Relaxed surfaces of Zn9Pd9Si2 (P4/mmm)

Miller indices refer to the conventional cell with roughly a = 3.0 Å, c = 29.7 Å. A slab's termination, or an adsorbate's site, needn't be the most stable one. Unless it was free, the lattice is the bulk crystal's, which may come from another functional.

A (001) slab with PdZn2 beyond the crystal's formula (10 Pd, 2 Si and 11 Zn atoms), relaxed in r2SCAN:
23
Lattice="3.0612 0 0 0 3.0612 0 0 0 46.9406" pbc="T T F"
Zn 1.531 1.531 7.286
Pd 0 0 8.625
Zn 1.531 1.531 10.162
Pd 0 0 11.626
Zn 1.531 1.531 13.089
Zn 0 0 14.544
Pd 1.531 1.531 16.006
Zn 0 0 17.477
Pd 1.531 1.531 19.058
Si 0 0 20.484
Pd 1.531 1.531 21.85
Zn 0 0 23.47
Pd 1.531 1.531 25.091
Si 0 0 26.456
Pd 1.531 1.531 27.883
Zn 0 0 29.464
Pd 1.531 1.531 30.935
Zn 0 0 32.396
Zn 1.531 1.531 33.851
Pd 0 0 35.315
Zn 1.531 1.531 36.778
Pd 0 0 38.316
Zn 1.531 1.531 39.655

A (001) slab with Pd2Zn3 beyond the crystal's formula (11 Pd, 2 Si and 12 Zn atoms), relaxed in r2SCAN:
25
Lattice="3.0612 0 0 0 3.0612 0 0 0 49.9506" pbc="T T F"
Zn 0 0 7.19
Pd 1.531 1.531 8.549
Zn 0 0 10.101
Pd 1.531 1.531 11.704
Si 0 0 13.097
Pd 1.531 1.531 14.52
Zn 0 0 16.119
Pd 1.531 1.531 17.601
Zn 0 0 19.063
Zn 1.531 1.531 20.529
Pd 0 0 21.992
Zn 1.531 1.531 23.488
Pd 0 0 24.975
Zn 1.531 1.531 26.463
Pd 0 0 27.958
Zn 1.531 1.531 29.422
Zn 0 0 30.887
Pd 1.531 1.531 32.35
Zn 0 0 33.831
Pd 1.531 1.531 35.431
Si 0 0 36.853
Pd 1.531 1.531 38.246
Zn 0 0 39.85
Pd 1.531 1.531 41.402
Zn 0 0 42.761

A (001) slab with Pd3Zn4 beyond the crystal's formula (12 Pd, 2 Si and 13 Zn atoms), relaxed in r2SCAN:
27
Lattice="3.0612 0 0 0 3.0612 0 0 0 52.8493" pbc="T T F"
Zn 1.531 1.531 7.288
Pd 0 0 8.625
Zn 1.531 1.531 10.155
Pd 0 0 11.605
Zn 1.531 1.531 13.095
Pd 0 0 14.582
Zn 1.531 1.531 16.045
Zn 0 0 17.498
Pd 1.531 1.531 18.961
Zn 0 0 20.43
Pd 1.531 1.531 22.014
Si 0 0 23.44
Pd 1.531 1.531 24.8
Zn 0 0 26.425
Pd 1.531 1.531 28.05
Si 0 0 29.409
Pd 1.531 1.531 30.835
Zn 0 0 32.419
Pd 1.531 1.531 33.889
Zn 0 0 35.351
Zn 1.531 1.531 36.804
Pd 0 0 38.268
Zn 1.531 1.531 39.754
Pd 0 0 41.244
Zn 1.531 1.531 42.695
Pd 0 0 44.224
Zn 1.531 1.531 45.561

A (001) slab (18 Pd, 4 Si and 18 Zn atoms), relaxed in r2SCAN:
40
Lattice="3.0612 0 0 0 6.1224 0 0 0 43.9671" pbc="T T F"
Zn 0 0 7.303
Pd 1.531 1.495 8.765
Pd 1.531 4.627 8.765
Si 0 3.061 10.045
Si 0 0 10.209
Pd 1.531 1.568 11.535
Pd 1.531 4.555 11.535
Zn 0 0 13.124
Zn 0 3.061 13.152
Pd 1.531 1.52 14.611
Pd 1.531 4.603 14.611
Zn 0 0 16.084
Zn 0 3.061 16.065
Zn 1.531 1.537 17.54
Zn 1.531 4.585 17.54
Pd 0 0 18.998
Pd 0 3.061 19.005
Zn 1.531 1.529 20.495
Zn 1.531 4.593 20.495
Pd 0 0 21.981
Pd 0 3.061 21.986
Zn 1.531 1.532 23.472
Zn 1.531 4.591 23.472
Pd 0 0 24.962
Pd 0 3.061 24.97
Zn 1.531 1.524 26.427
Zn 1.531 4.598 26.427
Zn 0 0 27.902
Zn 0 3.061 27.883
Pd 1.531 1.542 29.357
Pd 1.531 4.581 29.357
Zn 0 0 30.816
Zn 0 3.061 30.844
Pd 1.531 1.494 32.433
Pd 1.531 4.629 32.433
Si 0 3.061 33.759
Si 0 0 33.922
Pd 1.531 1.566 35.202
Pd 1.531 4.557 35.202
Zn 0 3.061 36.664

A (001) slab with Pd7Si4Zn7 beyond the crystal's formula (34 Pd, 10 Si and 34 Zn atoms), relaxed in r2SCAN:
78
Lattice="3.0612 0 0 0 6.1224 0 0 0 70.6807" pbc="T T F"
Si 1.531 1.852 7.117
Zn 1.531 4.347 7.077
Pd 0 0.15 7.931
Pd 0 3.01 8.797
Zn 1.531 4.864 9.785
Zn 1.531 1.316 9.989
Zn 0 3.2 11.432
Zn 0 6 11.571
Pd 1.531 1.565 12.814
Pd 1.531 4.562 13.106
Zn 0 0.076 14.435
Zn 0 2.97 14.457
Pd 1.531 1.519 16.097
Pd 1.531 4.584 16.072
Si 0 3.054 17.482
Si 0 6.113 17.487
Pd 1.531 1.526 18.887
Pd 1.531 4.582 18.855
Zn 0 3.062 20.491
Zn 0 6.106 20.486
Pd 1.531 1.522 22.108
Pd 1.531 4.585 22.116
Si 0 3.053 23.481
Si 0 6.114 23.482
Pd 1.531 1.52 24.905
Pd 1.531 4.584 24.912
Zn 0 3.051 26.496
Zn 0 6.114 26.497
Pd 1.531 1.522 27.971
Pd 1.531 4.582 27.971
Zn 0 3.052 29.435
Zn 0 6.114 29.435
Zn 1.531 1.521 30.898
Zn 1.531 4.583 30.896
Pd 0 3.053 32.359
Pd 0 6.113 32.36
Zn 1.531 1.522 33.851
Zn 1.531 4.583 33.852
Pd 0 3.052 35.341
Pd 0 6.113 35.34
Zn 1.531 1.521 36.829
Zn 1.531 4.583 36.829
Pd 0 3.052 38.321
Pd 0 6.114 38.321
Zn 1.531 1.522 39.784
Zn 1.531 4.582 39.783
Zn 0 3.052 41.246
Zn 0 6.113 41.245
Pd 1.531 1.521 42.71
Pd 1.531 4.583 42.71
Zn 0 3.053 44.184
Zn 0 6.112 44.185
Pd 1.531 1.523 45.769
Pd 1.531 4.581 45.775
Si 0 3.053 47.199
Si 0 6.114 47.2
Pd 1.531 1.523 48.565
Pd 1.531 4.583 48.573
Zn 0 0.001 50.19
Zn 0 3.045 50.195
Pd 1.531 1.521 51.826
Pd 1.531 4.587 51.794
Si 0 3.051 53.194
Si 0 6.115 53.199
Pd 1.531 1.522 54.609
Pd 1.531 4.58 54.583
Zn 0 3.137 56.245
Zn 0 6.031 56.223
Pd 1.531 1.501 57.575
Pd 1.531 4.626 57.866
Zn 0 2.939 59.109
Zn 0 0.138 59.249
Zn 1.531 4.377 60.691
Zn 1.531 1.802 60.895
Pd 0 6.071 61.884
Pd 0 3.211 62.75
Zn 1.531 1.286 63.604
Si 1.531 4.913 63.564

A (001) slab with Pd5Zn9 beyond the crystal's formula (32 Pd, 6 Si and 36 Zn atoms), relaxed in r2SCAN:
74
Lattice="3.0612 0 0 0 6.1224 0 0 0 67.6707" pbc="T T F"
Si 0 3.061 7.185
Zn 0 0 7.273
Pd 1.531 1.596 8.536
Pd 1.531 4.526 8.536
Zn 0 0 10.116
Zn 0 3.061 10.138
Pd 1.531 1.52 11.615
Pd 1.531 4.602 11.615
Zn 0 0 13.088
Zn 0 3.061 13.059
Zn 1.531 1.54 14.542
Zn 1.531 4.582 14.542
Pd 0 0 16.004
Pd 0 3.061 16.012
Zn 1.531 1.528 17.499
Zn 1.531 4.595 17.499
Pd 0 0 18.992
Pd 0 3.061 18.991
Zn 1.531 1.531 20.48
Zn 1.531 4.591 20.48
Pd 0 0 21.975
Pd 0 3.061 21.973
Zn 1.531 1.532 23.436
Zn 1.531 4.59 23.436
Zn 0 0 24.897
Zn 0 3.061 24.898
Pd 1.531 1.53 26.362
Pd 1.531 4.593 26.362
Zn 0 0 27.833
Zn 0 3.061 27.831
Pd 1.531 1.531 29.418
Pd 1.531 4.592 29.418
Si 0 0 30.845
Si 0 3.061 30.845
Pd 1.531 1.53 32.206
Pd 1.531 4.592 32.206
Zn 0 0 33.835
Zn 0 3.061 33.835
Pd 1.531 1.53 35.464
Pd 1.531 4.592 35.464
Si 0 0 36.826
Si 0 3.061 36.826
Pd 1.531 1.531 38.252
Pd 1.531 4.592 38.252
Zn 0 0 39.838
Zn 0 3.061 39.839
Pd 1.531 1.53 41.309
Pd 1.531 4.593 41.309
Zn 0 0 42.774
Zn 0 3.061 42.772
Zn 1.531 1.532 44.234
Zn 1.531 4.59 44.234
Pd 0 0 45.696
Pd 0 3.061 45.698
Zn 1.531 1.531 47.191
Zn 1.531 4.591 47.191
Pd 0 0 48.679
Pd 0 3.061 48.68
Zn 1.531 1.528 50.172
Zn 1.531 4.595 50.172
Pd 0 0 51.667
Pd 0 3.061 51.658
Zn 1.531 1.54 53.128
Zn 1.531 4.582 53.128
Zn 0 0 54.583
Zn 0 3.061 54.611
Pd 1.531 1.52 56.056
Pd 1.531 4.602 56.056
Zn 0 3.061 57.533
Zn 0 0 57.554
Pd 1.531 1.596 59.135
Pd 1.531 4.526 59.135
Zn 0 0 60.398
Si 0 3.061 60.486

A (001) slab with Pd5Zn8 beyond the crystal's formula (14 Pd, 2 Si and 17 Zn atoms), relaxed in r2SCAN:
33
Lattice="3.0612 0 0 0 3.0612 0 0 0 61.6448" pbc="T T F"
Zn 0 0 7.234
Pd 1.531 1.531 8.592
Zn 0 0 10.113
Zn 1.531 1.531 11.548
Pd 0 0 13.012
Zn 1.531 1.531 14.501
Pd 0 0 15.989
Zn 1.531 1.531 17.478
Pd 0 0 18.968
Zn 1.531 1.531 20.431
Zn 0 0 21.891
Pd 1.531 1.531 23.355
Zn 0 0 24.824
Pd 1.531 1.531 26.408
Si 0 0 27.834
Pd 1.531 1.531 29.198
Zn 0 0 30.822
Pd 1.531 1.531 32.447
Si 0 0 33.811
Pd 1.531 1.531 35.237
Zn 0 0 36.821
Pd 1.531 1.531 38.29
Zn 0 0 39.754
Zn 1.531 1.531 41.214
Pd 0 0 42.677
Zn 1.531 1.531 44.167
Pd 0 0 45.655
Zn 1.531 1.531 47.144
Pd 0 0 48.633
Zn 1.531 1.531 50.096
Zn 0 0 51.532
Pd 1.531 1.531 53.053
Zn 0 0 54.411

A (001) slab with Pd7Zn10 beyond the crystal's formula (16 Pd, 2 Si and 19 Zn atoms), relaxed in r2SCAN:
37
Lattice="3.0612 0 0 0 3.0612 0 0 0 67.6707" pbc="T T F"
Zn 0 0 7.3
Pd 1.531 1.531 8.637
Zn 0 0 10.178
Pd 1.531 1.531 11.641
Zn 0 0 13.109
Zn 1.531 1.531 14.565
Pd 0 0 16.027
Zn 1.531 1.531 17.516
Pd 0 0 19.004
Zn 1.531 1.531 20.491
Pd 0 0 21.983
Zn 1.531 1.531 23.446
Zn 0 0 24.907
Pd 1.531 1.531 26.37
Zn 0 0 27.839
Pd 1.531 1.531 29.424
Si 0 0 30.848
Pd 1.531 1.531 32.211
Zn 0 0 33.835
Pd 1.531 1.531 35.46
Si 0 0 36.823
Pd 1.531 1.531 38.247
Zn 0 0 39.832
Pd 1.531 1.531 41.301
Zn 0 0 42.764
Zn 1.531 1.531 44.225
Pd 0 0 45.687
Zn 1.531 1.531 47.18
Pd 0 0 48.666
Zn 1.531 1.531 50.155
Pd 0 0 51.644
Zn 1.531 1.531 53.106
Zn 0 0 54.562
Pd 1.531 1.531 56.03
Zn 0 0 57.493
Pd 1.531 1.531 59.033
Zn 0 0 60.371
